Relaxed structures: P42/mnm FeF2(001) on Fd-3m Si(111)

3 cells of FeF2(001) on 5 of Si(111), with [110] along [1-21]; the film is strained by +1.8% and −2.0% in the plane and +0.0% along its normal. The learned potential PET-MAD placed the film on the substrate, for up to three pairs of terminations. DFT then relaxed up to 6 Å on each side of the interface, with the rest of the substrate held and the rest of the film rigid, and the same atoms of each slab alone.

The interface (84 F, 42 Fe, 5 H and 80 Si atoms), relaxed in r2SCAN+rVV10:
211
Lattice="0 6.6516 0 -9.6007 -3.3258 0 0 0 61.44" pbc="T T F"
H -9.589 -3.32 6.756
H -7.669 0.006 6.756
H -3.829 0.006 6.756
H -5.749 3.332 6.756
H -1.909 3.332 6.756
Si -9.592 -3.322 8.25
Si -7.672 0.004 8.25
Si -3.832 0.004 8.25
Si -5.752 3.33 8.25
Si -1.911 3.33 8.25
Si -7.673 -2.215 9.006
Si -9.593 1.111 9.006
Si -5.753 1.111 9.006
Si -1.913 1.111 9.006
Si -3.833 4.437 9.006
Si -7.671 -2.214 11.355
Si -9.591 1.112 11.355
Si -5.751 1.112 11.355
Si -1.911 1.112 11.355
Si -3.831 4.438 11.355
Si -9.591 -1.106 12.135
Si -5.751 -1.106 12.135
Si -7.671 2.22 12.135
Si -3.831 2.22 12.135
Si -1.911 5.546 12.135
Si -5.76 -1.109 14.482
Si -7.681 2.217 14.482
Si -3.84 2.217 14.482
Si 0 2.217 14.482
Si -1.92 5.543 14.482
Si -7.681 0 15.265
Si -3.84 0 15.265
Si 0 0 15.265
Si -5.76 3.326 15.265
Si -1.92 3.326 15.265
Si -7.681 0 17.617
Si -3.84 0 17.617
Si 0 0 17.617
Si -5.76 3.326 17.617
Si -1.92 3.326 17.617
Si -7.681 -2.217 18.401
Si -5.76 1.109 18.401
Si -1.92 1.109 18.401
Si -3.84 4.434 18.401
Si 0 4.434 18.401
Si -7.681 -2.217 20.753
Si -5.76 1.109 20.753
Si -1.92 1.109 20.753
Si -3.84 4.434 20.753
Si 0 4.434 20.753
Si -5.76 -1.109 21.537
Si -7.681 2.217 21.537
Si -3.84 2.217 21.537
Si 0 2.217 21.537
Si -1.92 5.543 21.537
Si -5.76 -1.109 23.888
Si -7.681 2.217 23.888
Si -3.84 2.217 23.888
Si 0 2.217 23.888
Si -1.92 5.543 23.888
Si -7.681 0 24.672
Si -3.84 0 24.672
Si 0 0 24.672
Si -5.76 3.326 24.672
Si -1.92 3.326 24.672
Si -7.689 -0.013 27.026
Si -3.833 0.009 26.999
Si -5.785 3.323 27.002
Si -1.904 3.323 27.013
Si -0.002 6.648 27.042
Si -3.854 4.429 27.708
Si -7.682 -2.224 27.847
Si -9.594 1.102 27.837
Si -5.755 1.102 27.759
Si -1.934 1.118 27.816
Si -3.831 4.445 30.022
Si -5.776 1.106 30.1
Si -7.69 -2.292 30.216
Si -9.588 1.034 30.196
Si -1.92 1.085 30.178
Si -5.744 -1.115 30.834
Si -3.863 2.263 30.839
Si -1.933 5.489 30.865
Si -7.671 2.126 31.013
Si -0.002 2.152 31.004
F -5.613 -1.004 32.461
F -3.979 2.602 32.463
Fe -2.303 5.809 33.175
Fe -6.98 2.263 33.302
Fe -0.314 2.028 33.423
F -7.366 4.075 33.633
F -3.58 0.438 33.686
F -0.645 3.947 33.66
F -0.54 0.049 33.858
F -5.617 2.01 34.932
Fe -6.803 -1.451 35.13
F -8.033 1.698 35.052
Fe -3.685 1.825 35.083
F -1.757 2.001 35.126
F -4.939 -1.564 35.17
F -8.763 -1.142 35.194
F -2.319 5.228 35.209
Fe -0.347 5.159 35.231
Fe -6.811 1.886 36.719
Fe -0.477 1.889 36.749
Fe -3.683 5.197 36.724
F -6.734 -0.093 36.792
F -0.366 -0.09 36.787
F -3.735 0.56 36.78
F -3.65 3.196 36.765
F -6.964 3.872 36.787
F -0.526 3.876 36.847
F -4.903 -1.544 38.423
Fe -6.861 -1.434 38.423
F -8.819 -1.324 38.425
F -8.103 1.782 38.423
F -1.703 1.782 38.423
Fe -3.661 1.892 38.423
F -5.619 2.002 38.425
Fe -0.46 5.217 38.423
F -2.418 5.328 38.425
F -6.767 -0.119 40.087
F -0.366 -0.119 40.087
F -3.758 0.576 40.088
Fe -6.862 1.892 40.089
Fe -0.461 1.891 40.089
F -3.566 3.207 40.087
F -6.959 3.902 40.088
F -0.558 3.902 40.088
Fe -3.662 5.217 40.089
F -4.903 -1.544 41.753
Fe -6.861 -1.434 41.753
F -8.819 -1.324 41.754
F -8.103 1.782 41.753
F -1.703 1.782 41.753
Fe -3.661 1.892 41.753
F -5.619 2.002 41.754
Fe -0.46 5.217 41.753
F -2.418 5.328 41.754
F -6.767 -0.119 43.417
F -0.366 -0.119 43.417
F -3.758 0.576 43.418
Fe -6.862 1.892 43.418
Fe -0.461 1.891 43.418
F -3.566 3.207 43.417
F -6.959 3.902 43.418
F -0.558 3.902 43.418
Fe -3.662 5.217 43.418
F -4.903 -1.544 45.083
Fe -6.861 -1.434 45.083
F -8.819 -1.324 45.084
F -8.103 1.782 45.083
F -1.703 1.782 45.083
Fe -3.661 1.892 45.083
F -5.619 2.002 45.084
Fe -0.46 5.217 45.083
F -2.418 5.328 45.084
F -6.767 -0.119 46.747
F -0.366 -0.119 46.747
F -3.758 0.576 46.748
Fe -6.862 1.892 46.748
Fe -0.461 1.891 46.748
F -3.566 3.207 46.747
F -6.959 3.902 46.748
F -0.558 3.902 46.748
Fe -3.662 5.217 46.748
F -4.903 -1.544 48.413
Fe -6.861 -1.434 48.413
F -8.819 -1.324 48.414
F -8.103 1.782 48.413
F -1.703 1.782 48.413
Fe -3.661 1.892 48.413
F -5.619 2.002 48.414
Fe -0.46 5.217 48.413
F -2.418 5.328 48.414
F -6.767 -0.119 50.077
F -0.366 -0.119 50.077
F -3.758 0.576 50.078
Fe -6.862 1.892 50.078
Fe -0.461 1.891 50.078
F -3.566 3.207 50.077
F -6.959 3.902 50.078
F -0.558 3.902 50.078
Fe -3.662 5.217 50.078
Fe -6.862 -1.434 51.594
Fe -3.662 1.891 51.594
Fe -0.462 5.217 51.594
F -4.908 -1.506 51.679
F -8.816 -1.362 51.679
F -8.108 1.82 51.679
F -1.708 1.82 51.679
F -5.616 1.964 51.679
F -2.416 5.289 51.679
F -6.809 -0.082 53.157
F -0.409 -0.082 53.157
F -3.712 0.536 53.159
F -3.609 3.244 53.157
F -6.912 3.862 53.159
F -0.511 3.862 53.159
Fe -6.861 1.89 53.366
Fe -0.461 1.89 53.366
Fe -3.661 5.216 53.366
Fe -6.861 -1.434 54.61
Fe -3.66 1.892 54.61
Fe -0.46 5.218 54.61
F -5.031 -1.469 54.869
F -8.69 -1.404 54.867
F -8.231 1.857 54.869
F -5.489 1.922 54.867
F -1.831 1.857 54.869
F -2.289 5.248 54.867

The strained slab of P42/mnm FeF2(001) alone (84 F and 42 Fe atoms), relaxed in r2SCAN+rVV10:
126
Lattice="0 6.6516 0 -9.6007 -3.3258 0 0 0 34.56" pbc="T T F"
F -6.843 0.011 6.495
F -0.44 0.01 6.495
F -3.695 0.407 6.495
F -3.639 3.336 6.494
F -6.898 3.734 6.494
F -0.498 3.733 6.494
Fe -6.87 1.873 6.604
Fe -0.468 1.872 6.605
Fe -3.668 5.197 6.604
Fe -6.868 -1.453 8.07
Fe -3.67 1.872 8.07
Fe -0.469 5.197 8.07
F -4.95 -1.509 8.195
F -8.786 -1.4 8.196
F -8.151 1.817 8.195
F -1.752 1.817 8.195
F -5.588 1.927 8.195
F -2.386 5.251 8.195
F -6.811 -0.122 9.784
F -0.41 -0.123 9.784
F -3.73 0.541 9.784
Fe -6.87 1.872 9.82
Fe -0.469 1.872 9.82
F -3.613 3.203 9.785
F -6.93 3.867 9.785
F -0.527 3.867 9.785
Fe -3.669 5.198 9.82
F -4.912 -1.563 11.449
Fe -6.87 -1.453 11.449
F -8.113 1.763 11.449
F -1.712 1.763 11.449
Fe -3.67 1.873 11.449
Fe -0.47 5.198 11.449
F -8.828 -1.343 11.451
F -5.628 1.983 11.451
F -2.428 5.309 11.451
F -6.776 -0.138 13.114
F -3.768 0.557 13.114
Fe -6.871 1.872 13.115
Fe -0.471 1.872 13.115
F -3.576 3.188 13.114
F -6.968 3.882 13.114
F -0.568 3.882 13.114
Fe -3.671 5.198 13.115
F -0.376 6.514 13.114
F -4.912 -1.563 14.779
Fe -6.87 -1.453 14.779
F -8.828 -1.343 14.78
F -8.113 1.763 14.779
F -1.712 1.763 14.779
Fe -3.67 1.873 14.779
F -5.628 1.983 14.78
Fe -0.47 5.198 14.779
F -2.428 5.309 14.78
F -6.776 -0.138 16.443
F -3.768 0.557 16.444
Fe -6.871 1.872 16.445
Fe -0.471 1.872 16.445
F -3.576 3.188 16.443
F -6.968 3.882 16.444
F -0.568 3.882 16.444
Fe -3.671 5.198 16.445
F -0.376 6.514 16.443
F -4.912 -1.563 18.109
Fe -6.87 -1.453 18.109
F -8.828 -1.343 18.11
F -8.113 1.763 18.109
F -1.712 1.763 18.109
Fe -3.67 1.873 18.109
F -5.628 1.983 18.11
Fe -0.47 5.198 18.109
F -2.428 5.309 18.11
F -6.776 -0.138 19.773
F -3.768 0.557 19.774
Fe -6.871 1.872 19.774
Fe -0.471 1.872 19.774
F -3.576 3.188 19.773
F -6.968 3.882 19.774
F -0.568 3.882 19.774
Fe -3.671 5.198 19.774
F -0.376 6.514 19.773
F -4.912 -1.563 21.439
Fe -6.87 -1.453 21.439
F -8.828 -1.343 21.44
F -8.113 1.763 21.439
F -1.712 1.763 21.439
Fe -3.67 1.873 21.439
F -5.628 1.983 21.44
Fe -0.47 5.198 21.439
F -2.428 5.309 21.44
F -6.776 -0.138 23.103
F -3.768 0.557 23.104
Fe -6.871 1.872 23.104
Fe -0.471 1.872 23.104
F -3.576 3.188 23.103
F -6.968 3.882 23.104
F -0.568 3.882 23.104
Fe -3.671 5.198 23.104
F -0.376 6.514 23.103
Fe -6.872 -1.453 24.62
Fe -3.671 1.872 24.62
Fe -0.471 5.198 24.62
F -4.918 -1.525 24.705
F -8.826 -1.381 24.706
F -8.118 1.801 24.705
F -1.717 1.801 24.705
F -5.626 1.944 24.706
F -2.425 5.27 24.706
F -6.819 -0.101 26.184
F -0.418 -0.101 26.184
F -3.721 0.517 26.185
F -3.619 3.224 26.184
F -6.921 3.843 26.185
F -0.521 3.843 26.185
Fe -6.871 1.871 26.392
Fe -0.47 1.871 26.392
Fe -3.67 5.197 26.392
Fe -6.87 -1.453 27.636
Fe -3.67 1.873 27.636
Fe -0.47 5.198 27.636
F -5.041 -1.488 27.895
F -8.699 -1.423 27.893
F -8.241 1.837 27.895
F -1.84 1.838 27.895
F -5.499 1.903 27.893
F -2.299 5.229 27.893
